Relaxed structures from a DFT study of an O vacancy near the interface of amorphous HfO2 on amorphous InGaZnO4

They can include metastable forms and reference structures, such as a clean host or a free molecule. Learned potentials proposed many of the starting structures, and made any amorphous part.

A reaction's end (Ga20HHf40In20O159Zn20, charge +1), relaxed in r2SCAN:
260
Lattice="11 0 0 0 11 0 0 0 26.3517" pbc="T T T"
O 7.854 1.002 0.031
O 6.063 8.412 0.143
In 1.725 9.327 0.226
O 5.187 0.115 0.474
O 4.389 5.712 0.457
In 9.557 2.045 0.727
Ga 0.867 4.319 0.743
O 3.436 8.273 0.673
Zn 5.212 2.052 0.993
O 10.364 5.566 0.964
O 0.224 7.933 1.114
Zn 6.976 7.508 1.627
O 7.698 9.822 1.554
O 7.222 5.445 1.698
In 9.721 9.455 1.836
In 4.825 9.59 1.81
O 0.706 10.313 1.843
In 1.825 1.088 1.917
Zn 7.258 0.641 2.033
O 0.556 2.88 2.038
O 1.855 5.339 2.026
O 3.616 2.177 2.187
In 3.649 6.629 2.209
O 6.639 2.496 2.312
Ga 8.999 5.559 2.342
O 8.789 7.473 2.371
Ga 0.675 6.76 2.48
O 9.187 1.208 2.697
O 5.363 7.788 2.802
O 3.176 10.475 2.809
Zn 3.038 3.817 2.924
H 9.058 3.963 2.934
Zn 6.193 4.257 2.898
O 1.981 7.852 3.127
O 5.846 10.909 3.375
O 4.541 4.95 3.49
Ga 1.614 9.643 3.576
Zn 4.202 0.945 3.707
O 10.501 5.947 3.692
Zn 8.086 2.429 3.889
In 0.202 3.923 3.885
O 10.288 9.366 3.922
O 1.211 0.669 4.081
O 7.682 6.037 4.541
In 10.184 0.442 4.584
O 2.086 3.984 4.62
In 9.107 7.679 4.578
In 5.775 7.23 4.779
Ga 6.817 10.422 4.835
O 6.76 3.316 5.018
O 3.658 6.857 4.96
O 7.271 8.699 5.002
O 8.165 0.701 5.234
O 10.166 2.727 5.185
O 3.738 1.724 5.39
O 2.058 9.473 5.427
In 3.683 4.864 5.606
Ga 7.278 4.847 5.892
In 2.011 0.655 6.101
Zn 5.408 2.185 6.083
Ga 2.988 8.053 6.139
O 5.962 0.121 6.325
O 5.654 5.644 6.329
O 9.913 7.571 6.504
O 10.957 10.793 6.488
O 4.756 8.494 6.714
Zn 0.386 8.849 6.807
Ga 10.609 3.103 6.961
Ga 7.72 0.992 7.101
O 0.079 4.82 7.402
O 8.349 4.912 7.39
O 1.815 7.473 7.41
Ga 4.87 10.167 7.477
O 0.987 1.973 7.602
O 3.278 4.528 7.605
Ga 9.756 6.138 7.605
O 6.459 2.283 7.695
O 3.128 10.734 7.706
O 9.18 2.192 7.759
Zn 5.553 6.998 7.754
Zn 1.738 5.651 8.122
O 8.459 10.608 8.063
In 10.391 0.427 8.448
O 7.208 7.282 8.69
O 0.581 9.567 8.838
In 7.786 3.492 8.934
O 5.752 10.439 9.037
Zn 2.008 2.304 9.172
Ga 4.193 4.549 9.293
O 4.51 6.46 9.274
O 10.264 6.701 9.339
In 7.557 9.208 9.266
Ga 2.369 10.014 9.264
Zn 5.488 1.409 9.452
O 3.924 2.687 9.552
O 6.091 4.488 10.021
O 3.64 8.923 9.999
O 2.394 5.416 10.118
Ga 10.89 8.367 10.088
O 2.134 0.489 10.282
O 7.17 1.97 10.275
O 10.085 0.953 10.415
O 9.037 3.984 10.568
In 6.331 6.606 10.568
Ga 3.152 7.16 10.556
O 9.263 9.059 10.612
Ga 9.633 5.709 10.785
O 1.332 2.778 10.953
O 1.392 7.925 11.074
O 6.476 8.784 11.087
Ga 4.911 9.852 11.116
O 5.048 0.68 11.311
In 8.302 0.653 11.363
Zn 0.638 0.613 11.568
In 3.376 1.847 11.579
O 8.182 6.446 11.623
Zn 6.744 3.332 11.713
Ga 1.701 4.428 11.652
O 10.996 5.229 11.915
O 4.542 6.755 11.89
O 3.496 3.928 12.132
In 9.863 3.231 12.434
In 8.577 8.451 12.564
O 0.268 9.946 12.558
O 4.218 9.415 12.787
O 7.926 2.17 12.884
Ga 4.462 5.231 12.893
Ga 1.051 8.326 12.968
O 8.047 10.503 13.024
O 6.185 4.53 13.147
O 10.77 1.554 13.196
O 2.631 1.006 13.324
O 2.007 6.686 13.439
O 10.383 7.487 13.37
Zn 5.508 8.248 13.484
O 1.173 3.915 13.59
Zn 7.759 5.787 13.719
O 7.207 7.617 13.844
O 9.382 4.595 13.983
Zn 10.277 10.714 13.96
Hf 0.213 5.722 14.131
Zn 3.271 10.318 14.158
Hf 1.422 2.12 14.462
Hf 7.418 0.96 14.619
O 4.251 5.505 14.722
O 1.844 8.85 14.738
O 5.652 2.248 15.054
Hf 2.984 7.125 15.263
O 4.705 8.204 15.319
Hf 5.668 4.225 15.395
O 8.967 10.869 15.385
O 0.667 0.304 15.519
O 8.428 2.345 15.719
O 7.339 5.194 15.684
O 6.089 10.822 15.722
O 2.875 2.607 15.842
O 1.639 5.65 15.823
O 0.085 2.781 15.928
O 10.19 6.006 15.917
O 3.349 10.72 16.064
Hf 9.187 4.254 16.193
Hf 4.522 1.254 16.511
Hf 9.998 1.144 16.572
Hf 1.304 9.721 16.71
Hf 5.835 9.028 16.766
O 7.515 8.044 16.919
O 2.402 7.839 17.134
O 10.806 8.246 17.131
O 5.375 4.253 17.331
Hf 0.601 6.397 17.444
Hf 1.76 3.332 17.476
O 10.884 4.323 17.648
O 10.468 10.588 17.83
O 5.088 7.386 17.906
O 5.843 1.446 18.032
O 8.307 4.6 17.966
Hf 6.743 6.088 18.138
Hf 9.039 8.739 18.128
O 9.329 1.978 18.3
O 3.465 2.258 18.261
O 2.246 10.236 18.354
O 5.101 9.898 18.527
O 2.116 5.12 18.55
O 7.959 10.389 18.567
O 1.023 1.953 18.654
Hf 3.546 8.472 19.002
Hf 5.207 3.194 19.141
O 8.117 7.161 19.183
Hf 9.821 3.784 19.302
O 10.593 6.09 19.324
Hf 9.647 0.422 19.634
Hf 6.299 0.229 19.739
Hf 2.554 0.819 19.666
O 5.841 5.266 19.695
O 1.668 7.737 19.683
O 9.981 8.857 19.976
O 6.836 2.472 20.147
O 4.551 1.248 20.37
Hf 1.392 5.731 20.372
O 0.484 0.148 20.61
O 8.636 4.777 20.558
O 2.981 9.898 20.617
O 0.435 3.996 20.717
O 4.267 7.573 20.658
O 9.656 2.203 20.771
O 4.158 3.808 20.788
O 8.101 0.143 20.93
Hf 9.268 6.701 20.897
Hf 0.799 9.092 21.023
O 2.265 1.963 21.375
O 5.973 9.9 21.45
Hf 4.683 5.695 21.58
Hf 7.535 3.502 21.708
Hf 0.373 2.201 21.845
O 0.176 6.991 21.756
O 7.881 7.802 21.851
O 2.561 5.902 21.988
Hf 4.172 9.197 22.246
Hf 4.114 2.31 22.306
O 6.521 5.167 22.287
Hf 7.872 9.75 22.389
O 2.077 8.66 22.607
O 10.066 9.501 22.554
O 4.015 0.199 22.841
O 6.146 2.38 22.855
O 8.982 5.649 22.881
O 5.089 7.356 23.098
O 4.156 4.262 23.222
O 8.673 2.888 23.274
O 0.61 0.777 23.439
Hf 1.543 6.929 23.443
O 0.398 3.361 23.5
Hf 7.253 6.687 23.547
O 8.519 0.068 24.013
O 7.255 8.713 24.128
O 3.249 2.098 24.29
Hf 9.696 4.386 24.328
Hf 10.407 10.364 24.327
O 6.12 0.256 24.549
O 3.959 9.244 24.522
Hf 7.258 1.978 24.566
O 0.121 5.971 24.626
O 2.971 6.316 24.712
Hf 4.123 0.219 24.863
O 5.905 5.814 24.904
O 0.616 8.592 24.887
Hf 1.225 2.045 24.97
Hf 4.011 4.341 25.185
O 8.495 6.274 25.287
Hf 4.593 7.403 25.318
O 5.579 3.033 25.694
O 8.281 3.529 25.664
Hf 7.289 9.991 25.777
O 10.811 0.764 25.898
O 10.779 3.328 25.907
Hf 10.163 7.222 25.861
O 9.304 9.19 25.895
O 2.38 0.382 26.125
O 2.277 3.649 26.06
Zn 6.949 4.851 26.232

A reaction's end (Ga20HHf40In20O159Zn20, charge +1), relaxed in r2SCAN:
260
Lattice="11 0 0 0 11 0 0 0 26.3517" pbc="T T T"
O 7.868 0.988 0.035
O 6.098 8.36 0.146
In 1.753 9.325 0.253
O 4.384 5.694 0.379
O 5.227 0.078 0.457
O 3.482 8.273 0.638
In 9.562 2.052 0.725
Ga 0.91 4.344 0.734
O 10.473 5.586 0.891
Zn 5.252 2.015 0.981
O 0.242 7.95 1.157
Zn 6.969 7.359 1.59
O 7.717 9.806 1.572
O 6.813 5.231 1.662
In 9.736 9.412 1.829
In 4.889 9.556 1.813
In 1.885 1.099 1.878
H 7.631 4.743 1.905
O 0.749 10.317 1.883
O 0.701 2.899 2.034
O 1.893 5.404 2.023
Zn 7.32 0.619 2.073
In 3.72 6.577 2.142
O 3.672 2.228 2.2
O 6.694 2.458 2.312
O 8.746 7.302 2.286
Ga 9.364 5.52 2.47
Ga 0.835 6.882 2.561
O 9.228 1.28 2.72
O 5.389 7.728 2.795
O 3.262 10.544 2.766
Zn 2.868 3.787 2.97
Zn 5.938 3.969 3.127
O 2.172 7.963 3.084
O 5.87 10.9 3.387
O 4.406 4.915 3.558
Ga 1.766 9.722 3.575
Zn 4.258 0.99 3.706
In 0.042 3.922 3.848
O 10.66 6.21 3.812
O 10.121 9.369 3.91
Zn 8.139 2.398 3.988
O 1.236 0.652 4.091
In 10.198 0.4 4.585
O 7.637 6.042 4.604
In 9.053 7.67 4.601
O 1.914 3.978 4.66
In 5.724 7.186 4.801
Ga 6.807 10.4 4.863
O 6.732 3.298 5.015
O 3.614 6.844 5.028
O 7.207 8.668 5.032
O 10.096 2.684 5.202
O 8.162 0.67 5.256
O 3.721 1.782 5.376
O 2.112 9.504 5.427
In 3.543 4.846 5.637
Ga 7.226 4.835 5.924
In 2.012 0.667 6.113
Zn 5.367 2.17 6.146
Ga 2.969 8.065 6.186
O 5.937 0.117 6.341
O 5.583 5.58 6.36
O 10.963 10.768 6.495
O 9.842 7.592 6.553
O 4.736 8.48 6.765
Zn 0.337 8.834 6.847
Ga 10.586 3.106 6.962
Ga 7.715 0.982 7.117
O 0.026 4.823 7.431
O 8.31 4.897 7.411
O 1.766 7.49 7.432
Ga 4.861 10.157 7.505
O 0.967 1.974 7.6
O 3.19 4.517 7.644
Ga 9.7 6.144 7.63
O 6.455 2.278 7.706
O 3.126 10.755 7.725
O 9.166 2.185 7.777
Zn 5.544 6.964 7.759
O 8.452 10.599 8.076
Zn 1.673 5.669 8.165
In 10.384 0.43 8.453
O 7.201 7.261 8.697
O 0.564 9.578 8.862
In 7.776 3.488 8.954
O 5.752 10.438 9.058
Zn 1.992 2.321 9.168
Ga 4.159 4.552 9.307
O 4.493 6.452 9.286
In 7.549 9.191 9.269
Ga 2.355 10.022 9.275
O 10.254 6.705 9.358
Zn 5.477 1.409 9.467
O 3.914 2.685 9.55
O 6.074 4.481 10.038
O 3.63 8.925 9.996
O 2.372 5.431 10.141
Ga 10.877 8.374 10.109
O 2.119 0.499 10.288
O 7.16 1.965 10.285
O 10.075 0.961 10.42
O 9.022 3.988 10.585
In 6.319 6.596 10.577
Ga 3.143 7.168 10.571
O 9.246 9.063 10.624
Ga 9.621 5.713 10.802
O 1.322 2.788 10.951
O 1.385 7.936 11.085
O 6.463 8.772 11.09
Ga 4.907 9.855 11.11
O 5.035 0.682 11.32
In 8.297 0.647 11.367
Zn 0.627 0.618 11.573
In 3.361 1.849 11.578
O 8.17 6.449 11.637
Zn 6.732 3.329 11.723
Ga 1.691 4.432 11.667
O 10.983 5.23 11.928
O 4.534 6.757 11.902
O 3.493 3.929 12.129
In 9.85 3.231 12.442
In 8.565 8.454 12.577
O 0.249 9.946 12.556
O 4.205 9.413 12.778
O 7.918 2.169 12.887
Ga 4.455 5.229 12.898
Ga 1.043 8.331 12.975
O 8.025 10.503 13.027
O 10.762 1.558 13.2
O 6.181 4.533 13.157
O 2.619 1.005 13.321
O 2 6.687 13.439
O 10.375 7.491 13.377
Zn 5.496 8.244 13.471
O 1.172 3.918 13.594
Zn 7.754 5.795 13.731
O 7.196 7.623 13.857
O 9.374 4.597 13.991
Zn 10.274 10.715 13.965
Hf 0.207 5.726 14.134
Zn 3.271 10.321 14.153
Hf 1.418 2.121 14.464
Hf 7.411 0.96 14.618
O 4.246 5.503 14.726
O 1.84 8.854 14.733
O 5.647 2.248 15.054
Hf 2.982 7.127 15.258
O 4.7 8.208 15.311
Hf 5.667 4.225 15.394
O 8.96 10.867 15.384
O 0.662 0.306 15.514
O 8.421 2.346 15.718
O 7.335 5.204 15.698
O 6.083 10.822 15.719
O 2.873 2.607 15.84
O 1.637 5.653 15.821
O 0.078 2.782 15.926
O 10.187 6.009 15.921
O 3.342 10.725 16.057
Hf 9.189 4.252 16.195
Hf 4.523 1.252 16.512
Hf 9.992 1.143 16.568
Hf 1.307 9.728 16.707
Hf 5.841 9.024 16.755
O 7.522 8.043 16.914
O 2.405 7.844 17.128
O 10.809 8.251 17.124
O 5.372 4.253 17.327
Hf 0.604 6.402 17.441
Hf 1.767 3.336 17.475
O 10.892 4.326 17.644
O 10.477 10.592 17.824
O 5.094 7.387 17.893
O 5.855 1.449 18.027
O 8.313 4.594 17.966
Hf 6.757 6.09 18.119
Hf 9.045 8.742 18.122
O 9.334 1.975 18.298
O 3.472 2.255 18.256
O 2.25 10.244 18.349
O 2.126 5.123 18.543
O 5.109 9.902 18.514
O 7.967 10.393 18.561
O 1.029 1.966 18.663
Hf 3.554 8.477 18.99
Hf 5.222 3.196 19.133
O 8.129 7.162 19.174
Hf 9.836 3.776 19.297
O 10.603 6.096 19.316
Hf 9.662 0.418 19.633
Hf 6.313 0.232 19.731
Hf 2.562 0.824 19.665
O 5.853 5.274 19.681
O 1.677 7.743 19.673
O 9.988 8.875 19.97
O 6.848 2.477 20.148
O 4.562 1.249 20.364
Hf 1.403 5.734 20.363
O 8.649 4.774 20.543
O 0.499 0.151 20.609
O 4.279 7.581 20.642
O 2.994 9.902 20.607
O 0.443 4.003 20.72
O 9.675 2.2 20.763
O 4.166 3.812 20.767
O 8.115 0.143 20.929
Hf 9.278 6.696 20.886
Hf 0.811 9.095 21.013
O 2.276 1.966 21.376
O 5.988 9.901 21.442
Hf 4.701 5.702 21.558
Hf 7.554 3.51 21.706
O 0.185 6.998 21.741
Hf 0.384 2.208 21.849
O 7.902 7.805 21.845
O 2.576 5.915 21.97
Hf 4.188 9.201 22.232
Hf 4.131 2.312 22.289
O 6.536 5.173 22.27
Hf 7.887 9.749 22.388
O 2.082 8.675 22.601
O 10.079 9.499 22.562
O 4.031 0.208 22.831
O 6.173 2.377 22.857
O 8.993 5.632 22.863
O 5.103 7.367 23.073
O 4.168 4.261 23.185
O 8.714 2.881 23.254
O 0.618 0.776 23.442
Hf 1.549 6.939 23.425
O 0.419 3.364 23.506
Hf 7.285 6.686 23.542
O 8.545 0.082 24.01
O 7.281 8.713 24.129
O 3.263 2.11 24.282
Hf 9.708 4.394 24.332
Hf 10.431 10.353 24.337
O 6.146 0.233 24.532
Hf 7.321 1.924 24.527
O 3.986 9.25 24.498
O 0.128 5.982 24.592
O 2.981 6.313 24.674
Hf 4.148 0.22 24.848
O 5.919 5.819 24.854
O 0.642 8.593 24.91
Hf 1.228 2.043 24.968
Hf 3.987 4.324 25.141
O 8.527 6.268 25.273
Hf 4.606 7.399 25.276
O 8.277 3.514 25.641
O 5.566 3.018 25.684
Hf 7.297 9.971 25.796
O 10.828 0.755 25.908
O 10.784 3.321 25.915
Hf 10.19 7.205 25.874
O 9.32 9.186 25.907
O 2.277 3.656 26.034
O 2.407 0.385 26.119
Zn 6.805 4.693 26.135

A reaction's end (Ga20HHf40In20O159Zn20, charge +1), relaxed in HSE06:
260
Lattice="11 0 0 0 11 0 0 0 26.3517" pbc="T T T"
O 7.862 1.016 0.03
O 6.069 8.427 0.141
In 1.722 9.331 0.234
O 4.383 5.731 0.444
O 5.181 0.125 0.484
In 9.571 2.02 0.725
Ga 0.87 4.31 0.744
O 3.436 8.291 0.665
O 10.377 5.566 0.944
Zn 5.206 2.057 1.005
O 0.214 7.933 1.117
O 7.732 9.832 1.532
Zn 6.968 7.484 1.613
O 7.23 5.432 1.685
In 9.727 9.427 1.843
In 4.832 9.591 1.798
In 1.83 1.078 1.928
O 0.712 10.303 1.853
Zn 7.267 0.641 2.029
O 0.59 2.881 2.049
O 1.865 5.348 2.006
O 3.602 2.175 2.197
In 3.65 6.636 2.186
O 6.615 2.485 2.348
Ga 9.012 5.554 2.31
O 8.78 7.458 2.372
Ga 0.681 6.754 2.473
O 9.193 1.228 2.697
O 5.355 7.788 2.788
O 3.19 10.472 2.799
Zn 3.037 3.827 2.922
H 9.077 3.96 2.908
Zn 6.204 4.266 2.915
O 1.986 7.849 3.108
O 5.859 10.89 3.372
O 4.537 4.966 3.483
Ga 1.648 9.641 3.565
Zn 4.216 0.94 3.702
O 10.508 5.93 3.669
Zn 8.074 2.415 3.905
In 0.204 3.917 3.885
O 10.229 9.361 3.921
O 1.206 0.644 4.082
O 7.665 6.029 4.548
In 10.183 0.423 4.578
O 2.085 4.006 4.616
In 9.079 7.666 4.573
In 5.767 7.22 4.759
Ga 6.819 10.41 4.838
O 6.758 3.316 5.04
O 3.663 6.88 4.958
O 7.25 8.682 4.997
O 8.17 0.684 5.237
O 10.183 2.719 5.181
O 3.738 1.68 5.399
O 2.053 9.465 5.414
In 3.662 4.902 5.595
Ga 7.261 4.851 5.905
In 2.007 0.632 6.097
Zn 5.407 2.171 6.093
Ga 2.989 8.064 6.143
O 5.97 0.109 6.326
O 5.641 5.658 6.316
O 9.904 7.532 6.484
O 10.953 10.777 6.481
O 4.743 8.5 6.724
Zn 0.371 8.824 6.793
Ga 10.613 3.077 6.959
Ga 7.72 0.977 7.104
O 0.069 4.793 7.408
O 8.33 4.905 7.405
O 1.804 7.455 7.381
Ga 4.867 10.17 7.477
O 0.986 1.948 7.593
O 3.289 4.54 7.587
Ga 9.753 6.112 7.601
O 6.468 2.264 7.704
O 3.117 10.711 7.699
O 9.181 2.179 7.761
Zn 5.538 7.002 7.754
Zn 1.735 5.638 8.114
O 8.451 10.595 8.067
In 10.382 0.399 8.434
O 7.18 7.302 8.701
O 0.576 9.545 8.833
In 7.785 3.474 8.94
O 5.748 10.435 9.032
Zn 2.014 2.279 9.165
Ga 4.191 4.551 9.284
O 4.5 6.455 9.277
O 10.242 6.676 9.339
In 7.545 9.212 9.279
Ga 2.359 10.006 9.263
Zn 5.488 1.404 9.467
O 3.923 2.697 9.549
O 6.094 4.495 10.01
O 3.621 8.92 10.015
O 2.388 5.413 10.117
Ga 10.883 8.341 10.075
O 2.129 0.484 10.271
O 7.167 1.969 10.291
O 10.08 0.915 10.392
O 9.001 3.972 10.607
In 6.318 6.614 10.562
Ga 3.147 7.152 10.561
O 9.259 9.027 10.603
Ga 9.609 5.698 10.793
O 1.344 2.769 10.946
O 1.379 7.912 11.069
O 6.462 8.788 11.084
Ga 4.896 9.848 11.123
O 5.011 0.675 11.301
In 8.324 0.692 11.381
Zn 0.632 0.616 11.558
In 3.362 1.856 11.573
Ga 1.691 4.42 11.641
O 8.162 6.446 11.617
Zn 6.769 3.368 11.711
O 10.983 5.216 11.91
O 4.536 6.742 11.882
O 3.478 3.928 12.147
In 9.857 3.254 12.478
In 8.577 8.458 12.548
O 0.276 9.952 12.562
O 4.227 9.421 12.8
O 7.931 2.184 12.898
Ga 4.452 5.229 12.895
Ga 1.038 8.327 12.96
O 8.068 10.516 13.011
O 10.767 1.57 13.188
O 6.175 4.538 13.16
O 2.625 1.024 13.317
O 1.997 6.702 13.442
O 10.375 7.49 13.357
Zn 5.521 8.274 13.508
O 1.151 3.921 13.594
Zn 7.746 5.81 13.733
O 7.225 7.647 13.838
O 9.377 4.617 13.995
Zn 10.282 10.727 13.958
Hf 0.214 5.735 14.13
Zn 3.253 10.332 14.15
Hf 1.42 2.126 14.465
Hf 7.421 0.971 14.63
O 4.248 5.515 14.721
O 1.838 8.856 14.741
O 5.655 2.259 15.078
Hf 2.982 7.141 15.261
O 4.712 8.205 15.335
Hf 5.662 4.237 15.404
O 8.963 10.886 15.385
O 0.662 0.31 15.517
O 8.437 2.354 15.722
O 7.336 5.197 15.688
O 6.088 10.829 15.726
O 2.87 2.61 15.847
O 1.639 5.674 15.817
O 0.094 2.781 15.939
O 10.197 6.009 15.919
O 3.342 10.736 16.06
Hf 9.183 4.267 16.197
Hf 4.523 1.256 16.521
Hf 9.999 1.148 16.575
Hf 1.313 9.727 16.712
Hf 5.843 9.032 16.779
O 7.519 8.045 16.936
O 2.407 7.85 17.135
O 10.813 8.249 17.138
O 5.384 4.27 17.341
Hf 0.604 6.398 17.442
Hf 1.759 3.33 17.482
O 10.884 4.327 17.65
O 10.473 10.591 17.822
O 5.101 7.399 17.92
O 5.845 1.454 18.042
O 8.312 4.606 17.969
Hf 9.048 8.741 18.134
Hf 6.748 6.094 18.155
O 9.339 1.97 18.305
O 3.471 2.264 18.259
O 2.255 10.238 18.358
O 2.107 5.125 18.546
O 5.103 9.908 18.525
O 7.965 10.389 18.572
O 1.036 1.958 18.665
Hf 3.55 8.481 19.01
Hf 5.213 3.196 19.146
O 8.132 7.167 19.195
Hf 9.828 3.77 19.302
O 10.598 6.1 19.328
Hf 9.66 0.406 19.639
Hf 6.308 0.236 19.742
Hf 2.56 0.821 19.672
O 5.845 5.269 19.706
O 1.677 7.74 19.686
O 9.992 8.904 19.973
O 6.834 2.477 20.161
O 4.554 1.252 20.371
Hf 1.388 5.736 20.367
O 0.505 0.153 20.615
O 8.645 4.764 20.555
O 2.988 9.899 20.618
O 0.433 4.001 20.718
O 4.268 7.579 20.666
O 9.681 2.189 20.764
O 4.174 3.81 20.796
O 8.107 0.144 20.93
Hf 9.271 6.683 20.902
Hf 0.809 9.095 21.021
O 2.276 1.97 21.379
O 5.985 9.902 21.45
Hf 4.681 5.7 21.588
Hf 7.525 3.521 21.717
O 0.18 6.998 21.75
Hf 0.383 2.201 21.845
O 7.905 7.801 21.861
O 2.559 5.901 21.982
Hf 4.184 9.202 22.245
Hf 4.12 2.311 22.309
O 6.519 5.182 22.293
Hf 7.884 9.75 22.386
O 2.083 8.661 22.604
O 10.074 9.508 22.559
O 4.03 0.204 22.847
O 6.15 2.395 22.869
O 8.977 5.635 22.873
O 5.095 7.363 23.097
O 4.154 4.263 23.222
O 8.673 2.892 23.265
O 0.61 0.783 23.444
Hf 1.553 6.931 23.434
O 0.395 3.353 23.509
Hf 7.26 6.694 23.549
O 8.521 0.066 24.018
O 7.258 8.722 24.122
O 3.253 2.094 24.296
Hf 9.7 4.386 24.326
Hf 10.414 10.363 24.329
O 3.972 9.25 24.511
O 6.125 0.271 24.567
Hf 7.268 1.983 24.564
O 0.127 5.975 24.608
O 2.981 6.326 24.701
Hf 4.128 0.219 24.867
O 5.913 5.833 24.907
O 0.63 8.599 24.897
Hf 1.23 2.043 24.971
Hf 4.003 4.358 25.18
O 8.515 6.283 25.27
Hf 4.6 7.416 25.313
O 8.283 3.533 25.644
O 5.575 3.066 25.718
Hf 10.176 7.223 25.847
Hf 7.308 9.997 25.771
O 10.82 0.756 25.9
O 10.773 3.313 25.92
O 9.317 9.184 25.878
O 2.27 3.659 26.045
O 2.379 0.375 26.129
Zn 6.925 4.818 26.227
